Relaxed structures: Im-3m Na(110) on I4/mcm Nb5Si3(101)

9 cells of Na(110) on 2 of Nb5Si3(101), with [1-12] along [010]; the film is strained by +3.3% and −2.1% in the plane and +0.0% along its normal. The learned potential PET-MAD placed the film on the substrate, for up to three pairs of terminations. DFT then relaxed up to 6 Å on each side of the interface, with the rest of the substrate held and the rest of the film rigid, and the same atoms of each slab alone.

The interface (Na36Nb60Si36), relaxed in r2SCAN+rVV10:
132
Lattice="-6.6819 7.4813 0 -8.3765 -7.4813 0 0 0 38.4" pbc="T T F"
Nb -8.863 -4.212 7.614
Nb -8.016 3.269 7.614
Nb -7.892 -6.87 7.969
Si -11.301 -3.387 7.986
Si -11.984 0.47 7.966
Si -4.454 0.47 7.966
Nb -7.045 0.611 7.969
Si -10.453 4.094 7.986
Nb -9.896 -1.178 8.165
Nb -2.367 -1.179 8.165
Nb -6.178 -4.548 8.39
Nb -5.33 2.934 8.39
Si -7.466 -2.195 8.457
Si -6.619 5.286 8.457
Nb -9.855 1.66 8.937
Nb -2.326 1.661 8.937
Nb -12.61 -1.642 9.49
Nb -5.081 -1.642 9.49
Si -8.32 -5.271 9.995
Si -7.473 2.21 9.995
Nb -9.707 -3 10.22
Nb -8.86 4.481 10.22
Nb -7.892 -0.336 10.267
Nb -7.045 7.146 10.267
Si -11.229 3.393 10.372
Si -3.7 3.393 10.372
Nb -12.639 1.122 10.548
Nb -5.11 1.122 10.548
Si -10.54 -0.496 10.758
Si -3.011 -0.496 10.758
Nb -6.949 -3.285 11.125
Nb -6.101 4.196 11.125
Nb -9.695 1.825 11.843
Nb -2.166 1.825 11.843
Si -13.666 -0.968 12.192
Si -6.137 -0.968 12.192
Nb -11.572 -2.571 12.463
Nb -4.043 -2.57 12.463
Si -5.411 -4.833 12.593
Nb -8.752 -1.092 12.593
Nb -1.223 -1.092 12.593
Si -4.564 2.649 12.593
Nb -7.808 -5.947 12.732
Nb -6.96 1.534 12.732
Si -9.175 -3.683 12.978
Si -8.328 3.798 12.978
Nb -11.563 0.176 13.376
Nb -4.034 0.176 13.376
Nb -6.788 -3.117 14.065
Nb -5.941 4.364 14.065
Si -9.175 0.742 14.463
Si -1.646 0.742 14.463
Nb -10.543 3.006 14.709
Nb -3.014 3.006 14.709
Si -12.945 1.882 14.843
Nb -9.625 -1.861 14.856
Nb -2.093 -1.864 14.86
Si -5.418 1.885 14.851
Nb -14.308 -0.376 14.979
Nb -6.779 -0.375 14.984
Si -12.228 -1.986 15.275
Si -4.693 -1.983 15.273
Nb -8.658 -4.755 15.601
Nb -7.813 2.724 15.621
Nb -11.409 0.34 16.331
Nb -3.886 0.344 16.34
Si -7.831 -2.444 16.693
Si -6.984 5.041 16.702
Nb -5.717 -4.077 16.918
Nb -4.884 3.412 16.939
Si -7.132 -6.341 17.084
Si -6.289 1.141 17.101
Nb -10.471 -2.59 17.192
Nb -2.939 -2.603 17.197
Nb -8.648 0.036 17.244
Nb -1.118 0.048 17.229
Si -2.492 2.336 17.434
Si -10.006 2.316 17.454
Nb -13.265 -1.294 17.983
Nb -5.736 -1.307 17.966
Nb -8.478 -4.6 18.495
Nb -7.624 2.871 18.551
Si -10.897 -0.763 19.011
Si -3.385 -0.757 18.997
Nb -12.204 1.576 19.063
Nb -4.688 1.601 19.089
Nb -8.497 -1.781 19.345
Nb -7.662 5.753 19.324
Si -7.934 -7.006 19.481
Nb -11.28 -3.553 19.503
Si -6.349 -3.421 19.523
Si -7.074 0.425 19.48
Nb -10.425 3.905 19.505
Si -5.515 4.105 19.589
Nb -1.988 1.242 19.834
Nb -9.5 1.208 19.892
Na -5.522 -1.39 21.376
Na -13.34 -1.052 21.538
Na -8.233 -4.533 21.705
Na -7.881 3.799 21.831
Na -10.017 -1.352 22.166
Na -2.574 -0.648 22.236
Na -11.448 2.486 22.249
Na -4.141 2.782 22.218
Na -7.217 0.869 22.396
Na -7.448 -2.2 24.812
Na -10.257 -4.748 24.883
Na -3.559 -2.984 24.946
Na -7.258 6.869 24.939
Na -4.788 0.328 25.036
Na -9.194 1.077 25.039
Na -6.417 -5.62 25.145
Na -11.894 -1.557 25.076
Na -6.268 3.507 25.089
Na -8.409 -5.166 27.911
Na -5.616 -2.673 27.911
Na -9.705 -1.841 27.911
Na -13.794 -1.01 27.911
Na -2.824 -0.179 27.911
Na -6.913 0.652 27.911
Na -11.002 1.484 27.911
Na -4.121 3.146 27.911
Na -8.21 3.977 27.911
Na -6.364 -5.578 30.866
Na -10.453 -4.747 30.866
Na -3.572 -3.084 30.866
Na -7.66 -2.253 30.866
Na -11.749 -1.422 30.866
Na -0.78 -0.59 30.866
Na -4.868 0.241 30.866
Na -8.957 1.072 30.866
Na -6.165 3.566 30.866

The strained slab of Im-3m Na(110) alone (Na36), relaxed in r2SCAN+rVV10:
36
Lattice="-6.6819 7.4813 0 -8.3765 -7.4813 0 0 0 22.4" pbc="T T F"
Na -8.398 -5.162 6.81
Na -5.599 -2.669 6.8
Na -9.69 -1.844 6.797
Na -13.784 -1.004 6.815
Na -2.816 -0.161 6.809
Na -6.897 0.656 6.799
Na -10.985 1.48 6.81
Na -4.108 3.153 6.795
Na -8.198 3.989 6.815
Na -6.354 -5.572 9.708
Na -10.447 -4.737 9.702
Na -3.568 -3.073 9.711
Na -7.649 -2.243 9.696
Na -11.731 -1.414 9.703
Na -0.779 -0.582 9.708
Na -4.862 0.26 9.705
Na -8.939 1.088 9.712
Na -6.141 3.574 9.703
Na -8.389 -5.162 12.649
Na -5.596 -2.668 12.649
Na -9.685 -1.837 12.649
Na -13.774 -1.006 12.649
Na -2.804 -0.175 12.649
Na -6.893 0.657 12.649
Na -10.982 1.488 12.649
Na -4.101 3.15 12.649
Na -8.19 3.982 12.649
Na -6.344 -5.574 15.605
Na -10.433 -4.742 15.605
Na -3.552 -3.08 15.605
Na -7.641 -2.249 15.605
Na -11.729 -1.417 15.605
Na -0.76 -0.586 15.605
Na -4.848 0.245 15.605
Na -8.937 1.076 15.605
Na -6.145 3.57 15.605

The interface (Na36Nb60Si36), relaxed in r2SCAN+rVV10:
132
Lattice="-6.6819 7.4813 0 -8.3765 -7.4813 0 0 0 38.4" pbc="T T F"
Nb -12.903 -1.761 7.366
Nb -5.374 -1.76 7.366
Nb -8.789 -4.218 7.995
Nb -7.942 3.263 7.995
Si -11.963 0.523 8.163
Si -4.433 0.523 8.163
Si -11.231 -3.418 8.287
Si -10.384 4.063 8.287
Nb -7.856 -6.94 8.368
Nb -7.009 0.542 8.368
Nb -9.929 -1.125 8.508
Nb -2.4 -1.125 8.508
Nb -6.126 -4.466 8.771
Nb -5.278 3.015 8.771
Si -7.498 -2.144 8.877
Si -6.651 5.337 8.877
Nb -9.862 1.666 9.326
Nb -2.333 1.666 9.326
Nb -12.605 -1.634 9.956
Nb -5.076 -1.634 9.956
Si -8.31 -5.269 10.383
Si -7.463 2.213 10.383
Nb -9.713 -2.986 10.594
Nb -8.866 4.495 10.594
Nb -7.888 -0.328 10.704
Nb -7.041 7.154 10.704
Si -11.226 3.39 10.773
Si -3.697 3.39 10.773
Nb -12.615 1.135 10.925
Nb -5.086 1.135 10.925
Si -10.511 -0.469 11.148
Si -2.982 -0.469 11.148
Nb -6.96 -3.286 11.537
Nb -6.113 4.195 11.537
Nb -9.688 1.837 12.243
Nb -2.159 1.837 12.243
Si -13.659 -0.963 12.608
Si -6.13 -0.963 12.608
Nb -11.563 -2.576 12.854
Nb -4.034 -2.576 12.854
Si -5.411 -4.833 12.994
Nb -8.752 -1.092 12.994
Nb -1.223 -1.092 12.994
Si -4.564 2.649 12.994
Nb -7.808 -5.947 13.134
Nb -6.96 1.534 13.134
Si -9.175 -3.683 13.38
Si -8.328 3.798 13.38
Nb -11.563 0.176 13.778
Nb -4.034 0.176 13.778
Nb -6.788 -3.117 14.466
Nb -5.941 4.364 14.466
Si -9.175 0.742 14.864
Si -1.646 0.742 14.864
Nb -10.548 3.015 15.105
Nb -3.017 3.012 15.106
Nb -9.61 -1.858 15.261
Nb -2.086 -1.857 15.265
Si -12.946 1.883 15.254
Si -5.416 1.881 15.254
Nb -14.321 -0.37 15.397
Nb -6.79 -0.37 15.396
Si -12.224 -1.981 15.652
Si -4.696 -1.98 15.663
Nb -8.66 -4.764 16.03
Nb -7.814 2.719 16.028
Nb -11.399 0.33 16.73
Nb -3.868 0.33 16.738
Si -7.811 -2.436 17.088
Si -6.971 5.044 17.087
Nb -4.878 3.39 17.346
Nb -5.726 -4.089 17.354
Si -7.132 -6.358 17.516
Nb -10.461 -2.628 17.543
Si -6.282 1.122 17.517
Nb -2.94 -2.621 17.561
Nb -8.678 0.018 17.674
Nb -1.152 0.015 17.679
Si -10.005 2.318 17.8
Si -2.47 2.317 17.814
Nb -13.233 -1.34 18.349
Nb -5.7 -1.334 18.367
Nb -8.474 -4.593 18.94
Nb -7.636 2.886 18.913
Si -10.83 -0.774 19.326
Si -3.294 -0.793 19.391
Nb -12.139 1.55 19.432
Nb -4.609 1.535 19.432
Nb -8.392 -1.908 19.701
Nb -7.528 5.549 19.713
Si -7.903 -7.057 19.803
Nb -11.173 -3.487 19.843
Si -7.092 0.44 19.823
Nb -10.331 3.956 19.866
Si -6.269 -3.463 19.993
Si -5.408 4.007 19.973
Na -1.889 0.991 21.254
Na -9.567 0.678 21.492
Na -12.972 -1.057 21.77
Na -5.502 -1.003 21.79
Na -7.2 2.709 22.033
Na -8.559 -3.839 22.252
Na -5.151 -4.573 22.623
Na -2.246 -2.001 22.646
Na -4.047 2.969 22.641
Na -8.093 -0.797 24.654
Na -1.277 0.865 25.065
Na -12.11 0.188 25.16
Na -9.259 2.568 25.21
Na -6.378 5.031 25.153
Na -10.826 -3.14 25.299
Na -5.398 1.533 25.349
Na -4.2 -1.726 25.374
Na -6.941 -4.081 25.513
Na -8.869 -3.738 28.154
Na -6.077 -1.244 28.154
Na -10.166 -0.413 28.154
Na -14.255 0.418 28.154
Na -3.285 1.25 28.154
Na -7.374 2.081 28.154
Na -11.463 2.912 28.154
Na -4.582 4.575 28.154
Na -8.67 5.406 28.154
Na -6.825 -4.149 31.11
Na -10.914 -3.318 31.11
Na -4.033 -1.656 31.11
Na -8.121 -0.824 31.11
Na -12.21 0.007 31.11
Na -1.24 0.838 31.11
Na -5.329 1.669 31.11
Na -9.418 2.501 31.11
Na -6.626 4.994 31.11

The interface (Na36Nb60Si36), relaxed in r2SCAN+rVV10:
132
Lattice="-6.6819 7.4813 0 -8.3765 -7.4813 0 0 0 38.4" pbc="T T F"
Si -12.038 0.531 7.672
Si -4.508 0.531 7.672
Nb -7.931 -7.036 7.773
Si -11.309 -3.411 7.809
Nb -7.084 0.446 7.773
Si -10.461 4.07 7.809
Nb -9.963 -1.095 7.882
Nb -2.434 -1.095 7.882
Nb -6.206 -4.518 8.137
Nb -5.359 2.963 8.137
Si -7.546 -2.217 8.222
Si -6.698 5.264 8.222
Nb -9.836 1.606 8.644
Nb -2.307 1.606 8.644
Nb -12.657 -1.606 9.196
Nb -5.128 -1.606 9.196
Si -8.337 -5.254 9.72
Si -7.489 2.227 9.72
Nb -9.682 -2.969 9.93
Nb -8.834 4.512 9.93
Nb -7.888 -0.328 10.023
Nb -7.041 7.154 10.023
Si -11.226 3.407 10.074
Si -3.696 3.407 10.074
Nb -12.629 1.15 10.273
Nb -5.1 1.15 10.273
Si -10.556 -0.494 10.466
Si -3.027 -0.494 10.466
Nb -6.951 -3.283 10.833
Nb -6.103 4.198 10.833
Nb -9.698 1.827 11.539
Nb -2.169 1.827 11.539
Si -13.658 -0.967 11.923
Si -6.129 -0.967 11.923
Nb -11.564 -2.571 12.171
Nb -4.035 -2.57 12.171
Si -5.407 -4.823 12.331
Nb -8.745 -1.09 12.297
Si -4.56 2.658 12.331
Nb -7.898 6.391 12.297
Nb -7.811 -5.948 12.463
Nb -6.964 1.534 12.463
Si -9.175 -3.683 12.691
Si -8.328 3.798 12.691
Nb -11.563 0.176 13.089
Nb -4.034 0.176 13.089
Nb -6.788 -3.117 13.778
Nb -5.941 4.364 13.778
Si -9.175 0.742 14.175
Si -1.646 0.742 14.175
Nb -10.543 3.006 14.421
Nb -3.014 3.006 14.421
Si -6.258 -5.589 14.561
Nb -9.599 -1.849 14.561
Nb -2.07 -1.849 14.561
Si -5.411 1.892 14.561
Nb -14.317 -0.364 14.701
Nb -6.788 -0.364 14.701
Si -12.205 -1.975 14.963
Si -4.672 -1.977 14.962
Nb -8.661 -4.776 15.33
Nb -7.816 2.713 15.327
Nb -11.392 0.353 16.032
Nb -3.862 0.354 16.023
Si -7.852 -2.467 16.43
Si -7.002 5.019 16.436
Nb -5.717 -4.078 16.629
Nb -4.87 3.408 16.623
Si -7.12 -6.327 16.817
Si -6.283 1.165 16.802
Nb -10.462 -2.616 16.882
Nb -2.931 -2.617 16.891
Nb -8.644 0.044 16.946
Nb -1.106 0.042 16.966
Si -10.035 2.326 17.224
Si -2.5 2.321 17.207
Nb -13.279 -1.298 17.599
Nb -5.752 -1.295 17.567
Nb -8.481 -4.588 18.239
Nb -7.64 2.908 18.245
Si -10.871 -0.789 18.678
Si -3.343 -0.782 18.664
Nb -4.711 1.535 18.82
Nb -12.233 1.537 18.851
Nb -8.428 -1.749 19.096
Nb -7.597 5.739 19.108
Si -7.121 0.511 19.192
Si -7.949 -6.988 19.264
Nb -11.326 -3.5 19.262
Nb -10.48 3.977 19.306
Si -6.381 -3.426 19.353
Si -5.546 4.05 19.353
Nb -9.549 1.218 19.647
Nb -2.034 1.232 19.648
Nb -12.96 -1.193 20.236
Nb -5.476 -1.123 20.173
Na -8.463 -4.391 21.431
Na -7.859 3.591 21.579
Na -10.191 -1.679 21.932
Na -4.315 2.664 21.91
Na -2.988 -0.945 22.016
Na -11.513 1.432 22.154
Na -14.963 -0.08 22.324
Na -7.426 0.284 22.258
Na -5.721 -3.118 22.452
Na -12.427 -1.853 24.524
Na -2.204 2.265 24.655
Na -5.098 -0.234 24.836
Na -8.047 -2.594 24.992
Na -9.473 0.591 25.029
Na -6.566 2.986 24.997
Na -10.376 3.903 25
Na -6.752 -5.875 25.081
Na -7.827 6.329 25.215
Na -8.761 -5.614 27.857
Na -5.969 -3.12 27.857
Na -10.058 -2.289 27.857
Na -3.177 -0.626 27.857
Na -7.266 0.205 27.857
Na -11.354 1.036 27.857
Na -4.474 2.699 27.857
Na -8.562 3.53 27.857
Na -5.77 6.024 27.857
Na -8.013 -2.701 30.813
Na -12.102 -1.869 30.813
Na -5.221 -0.207 30.813
Na -9.31 0.624 30.813
Na -13.399 1.456 30.813
Na -2.429 2.287 30.813
Na -6.518 3.118 30.813
Na -10.607 3.95 30.813
Na -7.814 6.443 30.813
